Relaxed point defects in Sc2Se3O9 (P63/m)

Each is one defect in a periodic cell, named by the atoms that it adds and removes. Nearby atoms may have rearranged, and its site needn't be the most stable one. Unless it was free, the lattice is the bulk crystal's, which may come from another functional.

Sc in place of one O atom (O53Sc13Se18, charge +2, atomic moments summing to 0.7 μB), loosely relaxed in r2SCAN:
84
Lattice="8.1879 0 -7.6726 -4.0939 7.0909 -7.6726 4.0939 7.0909 7.6726" pbc="T T T"
Se 6.419 7.064 -9.659
Se 2.831 5.188 -9.563
Se 3.017 9.168 -9.577
O 7.763 2.904 -8.392
O 1.682 5.439 -8.352
O 6.675 5.961 -8.416
O 3.734 10.01 -8.301
Sc 7.926 4.663 -7.489
Sc 0.007 4.848 -7.36
Sc 4.18 11.776 -7.373
O 4.362 4.203 -7.163
O 1.269 8.442 -7.071
O 6.576 8.82 -7.079
Se 1.819 7.366 -5.89
O -1.536 4.506 -5.835
O 8.972 4.492 -5.809
O 6.525 4.701 -5.778
Se 4.838 5.112 -5.829
O 0.472 6.295 -5.798
Se 5.428 8.948 -5.845
O 5.212 10.673 -5.808
O 4.705 13.227 -5.837
Se 5.874 0.341 -5.746
O 1.039 3.765 -5.736
Se -2.239 8.211 -5.725
O 2.682 11.336 -5.733
Se 9.061 11.975 -5.728
O 8.57 10.821 -4.6
O 5.216 1.278 -4.512
O 4.276 4.241 -4.503
O 1.633 8.283 -4.475
O 6.332 8.701 -4.44
O -1.355 9.13 -4.446
O 0.402 11.324 -4.343
O 2.172 1.9 -4.246
Sc -0.11 4.848 -4.223
O 9.298 7.865 -4.202
Sc 4.331 11.875 -4.193
Sc 7.902 4.592 -4.126
O 10.01 4.844 -3.578
Sc 3.967 2.497 -3.514
O -0.588 3.067 -3.36
O -1.503 6.152 -3.393
Sc 7.996 9.321 -3.431
Sc 0.368 9.364 -3.364
O 2.907 13.11 -3.391
O 7.792 2.787 -3.286
O 6.029 12.523 -3.313
O 1.527 5.379 -3.2
O 3.914 10.252 -3.082
O 6.83 5.807 -2.988
Se -1.097 2.122 -2.056
Se 10.921 5.063 -2.128
Se 2.339 13.989 -2.061
O 3.55 1.046 -1.913
O 5.545 2.821 -1.946
O 3.065 3.683 -1.896
Se 2.57 5.349 -1.884
O -0.282 7.973 -1.894
O 9.542 9.728 -1.944
O -0.852 10.526 -1.921
O 7.05 10.55 -1.903
O 7.545 7.967 -1.769
Se 3.387 9.262 -1.831
O 1.704 9.708 -1.791
Se 6.301 6.778 -1.718
O 9.702 5.239 -0.993
O 2.74 13.02 -0.741
O 1.532 5.356 -0.564
Sc 4.077 2.501 -0.427
O 6.717 5.866 -0.353
O 3.925 10.035 -0.44
Sc 0.088 9.466 -0.288
Sc 8.131 9.45 -0.302
O 9.584 8.3 0.539
O 0.294 11.33 0.498
O 2.394 2.323 0.727
O 4.26 4.296 0.841
O 1.387 8.352 0.813
O 6.556 8.908 0.809
Se 5.303 5.057 2.024
Se 5.382 9.144 1.994
Sc 2.575 3.881 2.215
Se 2.176 7.76 2.169

Sc in place of one O atom (O53Sc13Se18, charge +4, atomic moments summing to 0.7 μB), loosely relaxed in r2SCAN:
84
Lattice="8.1879 0 -7.6726 -4.0939 7.0909 -7.6726 4.0939 7.0909 7.6726" pbc="T T T"
Se 6.863 12.09 -9.665
Se 6.941 1.959 -9.603
O 5.557 2.894 -9.627
Se 2.768 5.254 -9.529
Se 6.409 6.787 -9.5
Se 3.276 9.124 -9.512
O 1.596 5.33 -8.307
O 6.902 5.747 -8.257
O -1.376 5.889 -8.165
O 3.451 10.068 -8.139
Sc -0.008 4.61 -7.33
Sc 4.062 11.895 -7.343
Sc 8.196 4.659 -7.229
O 4.465 4.216 -7.105
O 6.396 8.857 -7.08
O 1.112 8.126 -6.932
Se 5.965 0.369 -6.022
Se 5.189 5.124 -5.891
Se 9.004 11.986 -5.871
O 9.19 3.41 -5.757
Se 5.306 9.064 -5.803
O 5.134 10.79 -5.767
O 0.923 3.504 -5.678
O 6.728 4.324 -5.748
O 8.693 6.066 -5.723
Se 1.741 7.121 -5.717
Se -2.719 8.832 -5.695
O 2.662 11.721 -5.667
O 0.409 6.019 -5.639
O 5.422 1.507 -4.888
O -1.403 8.724 -4.676
O 8.372 11.063 -4.62
O 4.44 4.495 -4.485
O 6.271 8.81 -4.429
O 1.534 8.02 -4.309
Sc -0.345 4.644 -4.245
O 9.385 8.153 -4.236
O 0.577 11.151 -4.227
Sc 4.258 12.028 -4.183
Sc 8.264 4.709 -4.117
O 2.39 2.111 -4.042
Sc 4.42 2.669 -3.722
Sc 7.946 9.439 -3.535
O 10.103 5.178 -3.441
Sc 0.151 9.326 -3.449
O -0.341 2.611 -3.309
O 6.006 12.582 -3.285
O -1.554 5.81 -3.195
O 7.929 2.932 -3.129
O 6.986 5.856 -3.129
O 3.71 10.482 -3.065
O 3.256 13.513 -3.073
O 1.349 4.777 -2.937
Sc 1.507 2.745 -2.26
O 5.606 2.287 -2.035
Se 3.242 9.282 -1.977
O -1.044 10.376 -1.986
O 3.389 3.755 -1.931
Se 2.619 5.361 -1.917
Se 6.371 6.851 -1.912
O -0.412 7.829 -1.904
O 7.59 8.087 -1.855
O 1.548 9.616 -1.854
O 7.104 10.62 -1.898
Se 2.207 13.837 -1.821
O 2.755 1.331 -1.337
O 9.719 5.132 -0.854
O -0.105 2.796 -0.835
O 1.849 5.218 -0.452
O 6.697 5.977 -0.513
O 3.812 9.89 -0.508
Sc 4.401 2.396 -0.369
Sc 8.122 9.539 -0.354
Sc -0.031 9.346 -0.32
O 9.702 8.292 0.211
O 0.247 11.235 0.413
O 4.478 3.957 0.808
O 1.267 8.288 0.79
O 6.781 8.91 1.018
O 8.794 6.313 1.776
O 2.471 11.404 1.849
Se 5.067 4.942 2.068
Se 1.734 7.312 2.072
Se 5.553 8.985 2.13

Sc in place of one O atom (O53Sc13Se18, charge -2, atomic moments summing to 0.7 μB), loosely relaxed in r2SCAN:
84
Lattice="8.1879 0 -7.6726 -4.0939 7.0909 -7.6726 4.0939 7.0909 7.6726" pbc="T T T"
Se 2.731 5.106 -9.709
Se 6.51 6.738 -9.472
Se 2.972 9.225 -9.548
O 7.092 10.602 -9.457
Se 7.211 2.207 -8.625
O 1.661 5.409 -8.437
O 7.065 5.702 -8.272
O 3.727 9.93 -8.208
O -1.528 6.192 -8.073
O 5.681 12.368 -8.094
Sc -0.063 4.989 -7.403
O 4.511 4.155 -7.258
Sc 3.963 11.691 -7.25
O 1.046 8.486 -7.22
O 6.481 8.767 -7.015
O 8.499 11.148 -6.887
O 5.102 1.236 -6.693
O 1.204 3.873 -5.901
O 6.846 4.209 -5.902
Se 5.259 4.903 -5.939
Se 1.623 7.597 -5.916
Se -2.338 8.985 -5.878
O -1.411 4.422 -5.753
O 8.727 6.07 -5.84
O 0.398 6.385 -5.842
O 5.013 10.541 -5.708
O 2.451 11.367 -5.722
Se 5.525 8.89 -5.626
Se 9.219 11.996 -5.613
O 4.389 13.155 -5.649
O 4.563 4.094 -4.639
O 1.245 8.541 -4.578
O 2.374 1.892 -4.457
O 9.622 8.11 -4.412
O 6.657 8.918 -4.389
O 0.16 11.306 -4.356
O 8.752 11.109 -4.254
O 5.484 0.907 -4.159
Sc 8.198 4.588 -4.249
Sc 0.115 4.858 -4.225
O -1.759 8.753 -4.247
Sc 3.974 11.665 -4.108
Sc 4.232 2.397 -3.525
O 0.198 3.138 -3.424
O 1.782 5.825 -3.418
O 6.825 5.875 -3.363
Sc 8.395 9.317 -3.363
Sc -0.116 9.478 -3.417
O 5.821 12.187 -3.387
O 7.781 2.918 -3.188
O -1.332 5.905 -3.218
O 3.737 9.807 -3.227
O 9.704 5.249 -3.085
O 2.756 12.722 -3.043
Sc 1.403 1.997 -2.377
O 3.045 3.824 -2.248
Se 2.788 5.525 -2.104
O 3.337 1.424 -2.026
Se 6.404 6.745 -1.982
O 5.529 2.913 -1.887
O 7.698 7.881 -1.854
O 1.444 9.783 -1.872
O 7.145 10.498 -1.894
Se 10.767 5.196 -1.787
O -0.457 7.986 -1.829
Se 3.076 9.227 -1.786
Se 1.586 13.2 -1.846
O 9.674 9.473 -1.688
O 1.751 5.599 -0.773
O 6.784 5.716 -0.694
O 3.685 10.297 -0.639
O 1.425 2.748 -0.469
Sc 3.698 2.553 -0.447
Sc -0.029 9.441 -0.269
Sc 8.067 9.404 -0.288
Sc 0.353 4.439 0.237
O 1.385 8.305 0.64
O 6.292 8.847 0.586
O 4.202 4.274 0.654
Se 1.809 7.228 1.872
Se 5.344 9.253 1.926
O 1.21 3.58 1.998
Se 4.952 4.983 1.981
Se 9.806 7.182 2.05

Sc in place of one O atom (O53Sc13Se18, charge -4, atomic moments summing to 0.7 μB), loosely relaxed in r2SCAN:
84
Lattice="8.1879 0 -7.6726 -4.0939 7.0909 -7.6726 4.0939 7.0909 7.6726" pbc="T T T"
Se 2.661 5.11 -9.63
Se 2.971 9.229 -9.528
Se 6.469 6.723 -9.418
O 7.041 10.501 -9.416
Se 6.664 12.214 -9.357
O 1.602 5.471 -8.353
O 7.088 5.634 -8.297
O 3.732 9.94 -8.189
O 5.673 12.306 -7.979
O -1.56 6.053 -7.934
Sc -0.071 4.921 -7.309
O 4.55 4.207 -7.211
O 1.021 8.528 -7.178
Sc 3.9 11.728 -7.229
O 5.425 1.133 -6.857
O 6.514 8.784 -6.876
O 8.538 11.143 -6.913
O 6.933 4.124 -5.956
Se 5.371 4.901 -5.921
O 8.786 6.053 -5.869
Se 1.61 7.606 -5.903
Se -2.323 8.981 -5.868
O 1.106 3.864 -5.809
O 0.38 6.406 -5.81
O 4.958 10.582 -5.672
O 2.411 11.44 -5.684
O -1.452 4.393 -5.623
Se 5.429 8.91 -5.568
Se 9.196 12.057 -5.637
O 4.684 4.108 -4.601
O 9.361 8.274 -4.628
O 1.255 8.516 -4.531
O 2.359 2.133 -4.371
O 0.119 11.183 -4.394
Sc 8.268 4.568 -4.253
O 8.531 11.29 -4.298
O 5.401 1.014 -4.236
O -1.792 8.737 -4.202
O 6.423 8.902 -4.235
Sc 0.09 4.96 -4.126
Sc 3.946 11.711 -4.082
Sc 4.205 2.456 -3.448
O 1.855 5.909 -3.419
O 6.868 5.872 -3.429
Sc -0.157 9.429 -3.388
Sc 8.35 9.451 -3.337
O 5.734 12.297 -3.309
O 7.761 2.913 -3.186
O -1.438 6.027 -3.248
O 3.699 9.859 -3.207
O 0.196 3.619 -2.858
O 9.65 5.18 -2.948
O 2.746 12.668 -2.892
Sc 1.305 2.144 -2.351
O 3.107 3.906 -2.18
Se 2.846 5.605 -2.088
Se 6.43 6.76 -2.056
O 3.255 1.465 -1.973
O 7.714 7.874 -1.901
O 9.53 9.696 -1.87
O 5.534 2.906 -1.845
O -0.48 7.95 -1.772
Se 3.047 9.23 -1.782
O 1.423 9.806 -1.849
O 6.959 10.512 -1.829
Se 1.527 13.08 -1.742
O 1.808 5.668 -0.753
O 6.787 5.717 -0.756
O 3.697 10.23 -0.589
Sc 3.585 2.553 -0.366
O 1.395 2.781 -0.402
Sc 8.366 9.426 -0.406
Sc -0.053 9.43 -0.234
Sc 0.442 4.465 0.22
O 1.441 8.258 0.484
O 4.192 4.305 0.634
O 6.543 8.941 0.675
Se 1.799 7.301 1.842
Se 5.456 9.242 1.901
O 1.3 3.618 2.01
Se 4.873 4.992 2.015
O 8.441 6.127 2.029
Se 9.842 7.165 2.069
Se 3.96 7.342 4.373

Sc in place of one Se atom (O54Sc13Se17, charge -1), loosely relaxed in r2SCAN:
84
Lattice="8.1879 0 -7.6726 -4.0939 7.0909 -7.6726 4.0939 7.0909 7.6726" pbc="T T T"
O -0.341 7.922 -9.669
O 5.589 2.731 -9.576
Se 2.723 5.202 -9.621
Se 6.458 6.898 -9.575
Se 3.13 9.214 -9.647
O 7.139 10.564 -9.56
O 3.797 10.085 -8.358
O 1.699 5.332 -8.29
O 7.835 2.926 -8.192
O 6.733 5.913 -8.235
O 5.786 12.425 -8.25
Sc 0.026 4.725 -7.317
Sc 8.177 4.758 -7.289
O -1.653 8.632 -7.285
Sc 4.065 11.81 -7.347
O 4.363 4.136 -7.074
O 1.45 8.264 -7.075
O 6.519 8.894 -7.067
Se 5.834 0.214 -5.79
O 9.083 3.779 -5.763
O 6.618 4.446 -5.757
Se 4.994 4.998 -5.762
Sc -2.743 8.971 -5.76
Se 5.47 9.015 -5.756
O 5.12 10.71 -5.761
O 2.584 11.47 -5.769
O 1.055 3.591 -5.738
O -1.475 4.391 -5.737
O 0.488 6.174 -5.747
O 8.526 6.354 -5.749
Se 1.82 7.298 -5.745
Se 9.187 12.081 -5.738
O 5.483 1.217 -4.484
O 2.412 1.74 -4.431
O 4.367 4.152 -4.441
O 1.444 8.274 -4.425
O 9.611 8.347 -4.405
O 6.51 8.897 -4.432
O 0.304 11.172 -4.44
O 8.523 11.267 -4.419
Sc 0.03 4.741 -4.158
Sc 8.188 4.734 -4.226
O -1.643 8.653 -4.243
Sc 4.041 11.816 -4.184
Sc 4.11 2.374 -3.496
Sc -0.048 9.362 -3.492
Sc 8.206 9.474 -3.486
O 7.861 2.903 -3.334
O 5.765 12.427 -3.261
O 2.673 12.977 -3.258
O -0.289 2.984 -3.171
O 1.733 5.33 -3.241
O 9.863 5.321 -3.215
O -1.316 5.863 -3.176
O 6.778 5.917 -3.246
O 3.785 10.063 -3.213
O 5.607 2.712 -1.969
Se -0.966 2.137 -1.878
O 3.041 3.447 -1.934
Se 2.752 5.152 -1.906
Se 10.917 5.171 -1.906
Se 6.404 6.887 -1.929
O 7.733 8.01 -1.93
Se 3.128 9.227 -1.897
O 1.519 9.831 -1.881
O 7.14 10.59 -1.934
Se 2.375 13.969 -1.916
O -0.35 7.95 -1.826
O 1.685 5.317 -0.611
O 6.819 5.915 -0.611
O 3.813 10.036 -0.577
O 2.777 12.933 -0.645
Sc 8.171 9.471 -0.356
Sc 4.051 2.25 -0.339
Sc 0.038 9.483 -0.339
O 4.395 4.071 0.591
O 9.546 8.273 0.555
O 1.433 8.373 0.633
O 6.502 8.842 0.608
O 0.336 11.276 0.613
Se 5.013 4.914 1.909
O 8.604 6.202 1.906
Se 1.74 7.345 1.938
Se 5.459 8.98 1.929

Se in place of one O atom (O53Sc12Se19, charge +2), loosely relaxed in r2SCAN:
84
Lattice="8.1879 0 -7.6726 -4.0939 7.0909 -7.6726 4.0939 7.0909 7.6726" pbc="T T T"
Se 4.966 9.082 -12.814
Se 2.789 5.168 -9.634
Se 6.471 6.824 -9.62
Se 3.133 9.241 -9.606
O 7.122 10.546 -9.623
O 5.721 2.75 -9.508
O 1.675 5.31 -8.375
O 6.95 5.766 -8.383
O 3.711 10.009 -8.239
O 5.798 12.367 -8.238
O -1.366 6.128 -8.1
Sc 0.02 4.738 -7.363
Sc 4.093 11.805 -7.313
Sc 8.234 4.828 -7.219
O 6.494 8.768 -7.166
O 4.463 4.146 -7.101
O 1.212 8.194 -7.147
O 1.057 3.586 -5.768
Se 5.015 5.001 -5.759
Se 1.762 7.334 -5.802
Se 5.495 8.916 -5.816
O 5.166 10.614 -5.819
Se 9.189 12.028 -5.779
Se 5.869 0.16 -5.75
O 6.68 4.503 -5.713
O 0.518 6.139 -5.746
O 8.675 6.252 -5.707
O 2.611 11.416 -5.737
O 4.539 13.233 -5.724
O 9.102 3.645 -5.546
O 2.385 1.68 -4.496
O 4.377 4.124 -4.469
O 1.319 8.32 -4.518
O -1.705 8.785 -4.534
O 6.593 8.821 -4.53
O 8.587 11.16 -4.466
O 5.507 1.176 -4.442
O 0.337 11.281 -4.376
O 9.672 8.284 -4.328
Sc 0.016 4.742 -4.213
Sc 4.204 11.653 -4.199
Sc 8.095 4.961 -4.072
Sc 4.07 2.331 -3.586
Sc 0.019 9.47 -3.499
Sc 8.174 9.451 -3.506
O 5.937 12.306 -3.354
O -1.395 5.906 -3.325
O 3.819 9.848 -3.313
O -0.226 2.925 -3.172
O 7.914 3.079 -3.193
O 9.853 5.38 -3.182
O 6.649 6.006 -3.175
O 1.621 5.338 -3.141
O 2.998 12.675 -2.992
O 3.652 0.892 -2.011
Se -0.962 2.031 -2
O 5.59 2.731 -1.979
O 3.035 3.455 -1.953
O -0.415 7.958 -1.954
O 1.496 9.764 -1.97
Se 2.411 13.856 -1.975
Se 2.733 5.166 -1.892
Se 10.925 5.169 -1.892
O 7.796 7.995 -1.89
Se 3.132 9.17 -1.929
O 7.245 10.557 -1.911
Se 6.399 6.965 -1.803
O 3.745 10.124 -0.683
O 6.821 5.901 -0.566
Sc 4.172 2.373 -0.489
O -0.02 2.778 -0.472
O 1.772 5.244 -0.497
Sc 0.018 9.45 -0.365
Sc 8.209 9.444 -0.308
Se 1.168 1.454 0.103
O 6.484 8.847 0.548
O 9.583 8.243 0.604
O 0.357 11.223 0.556
O 4.392 3.965 0.68
O 1.38 8.356 0.684
Se 5.08 4.909 1.916
Se 5.432 8.97 1.863
O 2.641 11.463 1.887
Se 1.837 7.371 1.966

Se in place of one O atom (O53Sc12Se19, charge +4), loosely relaxed in r2SCAN:
84
Lattice="8.1879 0 -7.6726 -4.0939 7.0909 -7.6726 4.0939 7.0909 7.6726" pbc="T T T"
Se -1.658 7.039 -9.776
Se 6.438 6.866 -9.69
O -0.293 8.036 -9.649
Se 3.259 9.194 -9.643
O 7.088 10.63 -9.591
Se 2.712 5.094 -9.536
Se 7.202 1.999 -9.446
O 3.952 10.101 -8.468
O 6.887 5.833 -8.436
O 1.568 5.221 -8.277
O 5.812 12.476 -8.184
O 7.875 2.823 -8.13
O -1.406 6.21 -8.071
Sc 8.15 4.718 -7.379
O 1.691 8.363 -7.31
Sc 4.111 11.864 -7.291
O 4.45 4.184 -7.195
O 6.465 8.759 -7.111
O 8.489 11.17 -7.04
Se -1.198 7.333 -6.65
O 0.238 6.465 -6.002
Se 5.018 5.039 -5.868
O 8.674 6.234 -5.863
Se 1.832 7.537 -5.871
O 6.672 4.518 -5.766
Se 5.461 8.919 -5.766
O 5.123 10.63 -5.792
Se 5.884 0.154 -5.741
O 0.989 3.551 -5.703
O 2.595 11.439 -5.72
Se 9.091 11.977 -5.694
O 4.528 13.248 -5.679
O 9.139 3.652 -5.621
Se 8.887 2.154 -4.925
O 1.218 8.553 -4.723
O 4.36 4.159 -4.579
O 9.565 8.251 -4.468
O 6.518 8.812 -4.464
O 5.603 1.17 -4.404
O 2.425 1.685 -4.356
O -1.866 8.861 -4.373
O 8.575 11.113 -4.36
O 0.306 11.402 -4.349
Sc 8.093 5.135 -4.213
Sc 4.191 11.673 -4.183
Sc -0.126 4.517 -4.082
Sc 4.188 2.429 -3.652
O 8.078 2.963 -3.453
Sc 8.186 9.355 -3.451
Sc -0.067 9.616 -3.456
O -1.362 5.966 -3.397
O 1.625 5.239 -3.316
O 3.723 9.885 -3.326
O 6.618 5.923 -3.155
O 5.836 12.323 -3.239
O -0.31 2.835 -3.094
O 9.746 5.383 -3.137
O 2.865 12.841 -3.014
O 5.788 2.787 -2.071
O 3.198 3.495 -1.99
Se 2.693 5.191 -2.011
O -0.459 8.023 -2.003
Se 3.018 9.104 -2.016
O 1.444 9.818 -1.987
Se 10.873 5.256 -1.884
O 7.125 10.49 -1.876
Se 6.328 6.893 -1.788
O 7.712 7.921 -1.848
O 9.688 9.7 -1.849
O 1.696 5.182 -0.661
O 3.708 9.93 -0.702
Sc 4.355 2.528 -0.541
O 6.742 5.835 -0.533
Sc -0.054 9.438 -0.353
Sc 8.198 9.418 -0.315
Sc 4.091 11.514 0.337
O 1.405 8.34 0.534
O 4.386 3.983 0.734
O 9.535 8.252 0.661
O 6.503 8.84 0.683
Se 1.82 7.371 1.841
Se 5.085 4.981 1.936
O 2.601 11.483 1.897
Se 5.465 8.914 1.987

Se in place of one O atom (O53Sc12Se19, charge -2), loosely relaxed in r2SCAN:
84
Lattice="8.1879 0 -7.6726 -4.0939 7.0909 -7.6726 4.0939 7.0909 7.6726" pbc="T T T"
Se 2.748 5.205 -9.567
Se 6.394 6.886 -9.641
O 7.126 10.6 -9.584
O 5.628 2.742 -9.51
Se 3.039 9.252 -9.485
O 6.716 5.951 -8.275
O 1.743 5.343 -8.219
O 5.786 12.398 -8.228
O 3.721 10.02 -8.146
Sc -0.127 4.872 -7.471
Se -1.796 7.016 -7.322
Sc 8.152 4.869 -7.244
Sc 4.108 11.812 -7.232
O 5.502 1.199 -7.063
O 1.368 8.233 -7.083
O 6.494 8.941 -7
O 4.328 4.075 -6.879
O 0.964 3.628 -5.892
O 2.614 11.391 -5.751
Se 5.909 0.248 -5.722
O 9.183 3.943 -5.702
O 6.635 4.483 -5.706
Se 5.002 5.026 -5.654
O 0.611 6.117 -5.704
O 8.467 6.404 -5.703
Se 1.832 7.327 -5.733
Se 5.462 9.044 -5.661
Se 9.151 12.057 -5.678
O 4.629 13.28 -5.742
O 5.146 10.736 -5.631
O -1.525 9.072 -4.661
O 2.481 2.06 -4.557
O 5.477 1.261 -4.436
O 1.393 8.288 -4.417
O 9.647 8.322 -4.352
O 6.519 8.859 -4.356
O 8.537 11.111 -4.402
O 0.454 11.327 -4.274
O 4.469 4.279 -4.241
Sc 0.037 4.702 -4.229
Sc 8.159 4.757 -4.137
Sc 3.989 11.884 -4.028
Sc 4.107 2.404 -3.464
Sc -0.025 9.478 -3.517
Sc 8.218 9.433 -3.418
O -1.309 5.899 -3.25
O -0.296 2.962 -3.201
O 1.706 5.266 -3.186
O 9.856 5.391 -3.186
O 6.781 5.997 -3.211
O 3.751 9.984 -3.238
O 5.839 12.412 -3.244
O 7.74 3.087 -3.088
Se 2.385 13.788 -2.33
O 3.581 0.875 -2.139
Se 10.911 5.214 -1.884
O -0.496 8.028 -1.91
Se 3.104 9.213 -1.876
O 1.477 9.804 -1.878
O 7.185 10.59 -1.864
O 3.308 12.396 -1.853
Se -0.915 2.189 -1.836
O 5.481 2.677 -1.781
O 2.926 3.391 -1.8
Se 2.721 5.112 -1.847
Se 6.435 6.899 -1.839
O 7.79 7.986 -1.83
O -0.276 3.092 -0.561
O 1.674 5.417 -0.552
O 6.84 5.851 -0.574
O 3.757 10.035 -0.551
Sc 3.851 2.082 -0.268
Sc -0.018 9.517 -0.323
Sc 8.207 9.471 -0.284
O 6.449 8.817 0.514
O 0.335 11.278 0.619
O 1.355 8.398 0.664
O 4.337 3.821 0.777
Se 1.543 2.195 1.601
Se 5.055 4.852 1.904
Se 5.457 9.05 1.865
O 2.598 11.458 1.937
Se 1.708 7.363 1.954
O 6.725 6.334 3.676

Se in place of one O atom (O53Sc12Se19, charge -4), loosely relaxed in r2SCAN:
84
Lattice="8.1879 0 -7.6726 -4.0939 7.0909 -7.6726 4.0939 7.0909 7.6726" pbc="T T T"
Se 4.908 8.487 -12.619
O -0.539 7.885 -9.661
O 5.601 2.81 -9.63
Se 2.695 5.204 -9.573
O 7.163 10.552 -9.552
Se 6.512 6.871 -9.535
Se 3.113 9.263 -9.487
O 1.768 5.316 -8.162
O 6.688 5.993 -8.116
O 3.689 9.882 -8.047
Sc 0.006 4.621 -7.379
Sc 8.321 4.834 -7.282
Sc 4.032 11.908 -7.304
O 5.66 1.387 -7.159
O 1.215 8.214 -7.065
O 4.372 4.124 -6.969
Se -2.372 7.966 -7.017
O 6.603 8.916 -7.01
Se 6.516 0.655 -5.821
O 0.993 3.482 -5.817
O 6.728 4.357 -5.767
O 0.48 6.07 -5.774
O 8.412 6.575 -5.795
Se 1.737 7.255 -5.782
O 5.135 10.677 -5.773
O 2.428 11.17 -5.817
Se 9.147 12.109 -5.771
Se 5.121 4.946 -5.692
Se 5.489 9.007 -5.747
O 2.492 1.807 -4.484
O 8.499 11.178 -4.504
O 5.647 1.295 -4.441
O 1.367 8.168 -4.42
O 9.636 8.378 -4.356
O 6.479 8.907 -4.378
O 0.213 11.089 -4.421
Sc 4.059 11.919 -4.35
O 4.513 4.125 -4.337
Sc 8.344 4.716 -4.303
Sc 0.018 4.642 -4.202
O -1.681 8.514 -3.98
Sc 4.23 2.268 -3.521
Sc 8.195 9.481 -3.468
O 2.513 13.063 -3.549
O -0.307 2.817 -3.353
O 1.81 5.21 -3.413
O 6.863 6.046 -3.421
Sc -0.063 9.321 -3.44
O 3.739 10.033 -3.323
O 9.996 5.405 -3.248
O 5.655 12.416 -3.126
O -1.149 5.745 -3.031
O 7.789 3.27 -2.939
Se 2.272 13.798 -2.067
Se 2.792 5.115 -2.037
Se 6.445 6.898 -2.047
Se 3.153 9.193 -2.006
Se -0.955 2.201 -1.907
O 2.98 3.394 -1.927
Se 10.953 5.175 -1.885
O 7.794 8.003 -1.912
O 1.539 9.807 -1.897
O 7.166 10.606 -1.902
O 5.504 2.61 -1.8
O -0.287 7.92 -1.748
O 2.908 12.631 -1.022
O -0.28 3.217 -0.779
O 1.73 5.496 -0.794
O 6.734 5.818 -0.783
O 3.907 9.939 -0.672
O 9.847 5.295 -0.636
Sc 3.918 2.24 -0.351
Sc 0.078 9.494 -0.322
Sc 8.299 9.455 -0.323
O 6.554 8.809 0.549
O 0.349 11.333 0.528
O 4.2 3.952 0.615
O 1.538 8.518 0.691
O 1.172 4.196 1.838
O 8.311 6.004 1.838
Se 4.963 4.762 1.906
Se 5.536 8.899 1.881
O 2.598 11.5 1.886
Se 1.707 7.398 1.959

Se in place of one O atom (O53Sc12Se19, charge +3, atomic moments summing to 0.7 μB), loosely relaxed in r2SCAN:
84
Lattice="8.1879 0 -7.6726 -4.0939 7.0909 -7.6726 4.0939 7.0909 7.6726" pbc="T T T"
Se 4.898 9.139 -12.6
O 5.628 2.773 -9.597
Se 2.766 5.183 -9.636
Se 6.494 6.829 -9.582
Se 3.25 9.194 -9.63
O 7.134 10.556 -9.597
O 1.639 5.351 -8.393
O 6.968 5.759 -8.351
O 3.831 10.025 -8.322
O 5.83 12.404 -8.215
O -1.422 6.163 -8.099
Sc -0.003 4.77 -7.37
Sc 4.122 11.825 -7.305
Sc 8.231 4.779 -7.218
O 6.491 8.764 -7.169
O 4.491 4.137 -7.104
O 1.359 8.224 -7.146
O 1.053 3.623 -5.784
O -1.469 4.41 -5.779
Se 5.044 4.992 -5.763
O 0.512 6.183 -5.771
Se 1.8 7.331 -5.773
Se 5.461 8.91 -5.843
O 5.169 10.617 -5.819
Se 9.168 12.042 -5.771
O 6.713 4.474 -5.697
O 8.703 6.249 -5.718
O 2.63 11.405 -5.741
O 4.533 13.238 -5.727
O 9.142 3.608 -5.554
O 5.541 1.18 -4.461
O 2.385 1.715 -4.503
O 4.401 4.118 -4.475
O 1.306 8.328 -4.518
O 6.538 8.77 -4.543
O 8.558 11.159 -4.473
O -1.788 8.786 -4.359
O 0.342 11.258 -4.396
O 9.649 8.284 -4.277
Sc 0.019 4.787 -4.232
Sc 4.202 11.664 -4.192
Sc 8.134 5.027 -4.089
Sc 4.078 2.328 -3.617
Sc 0.049 9.478 -3.46
Sc 8.081 9.466 -3.515
O 5.936 12.338 -3.37
O 8.076 3.019 -3.276
O -1.373 5.918 -3.291
O 3.821 9.881 -3.286
O -0.277 2.938 -3.237
O 1.664 5.271 -3.163
O 9.867 5.387 -3.159
O 6.668 5.954 -3.145
O 3.002 12.747 -3.006
O 5.74 2.723 -2.055
O 3.7 0.932 -1.961
Se 2.436 13.923 -1.973
O 3.14 3.441 -1.939
Se 2.749 5.137 -1.887
Se 10.95 5.177 -1.872
O -0.383 7.955 -1.915
O 7.751 7.998 -1.898
Se 3.146 9.183 -1.907
O 1.507 9.774 -1.943
O 7.175 10.562 -1.912
Se 6.38 6.94 -1.792
O 3.746 10.135 -0.655
Sc 4.383 2.415 -0.53
O -0.164 2.598 -0.491
O 1.744 5.12 -0.523
O 6.826 5.899 -0.543
Sc 0.024 9.457 -0.343
Sc 8.161 9.454 -0.321
Se 0.683 1.148 0.111
O 6.45 8.856 0.543
O 9.534 8.246 0.582
O 0.347 11.244 0.557
O 4.429 3.997 0.656
O 1.4 8.397 0.737
Se 5.105 4.916 1.922
Se 9.95 7.257 1.889
Se 5.411 9.007 1.864
Se 1.85 7.392 1.995
Se 2.974 9.076 5.468
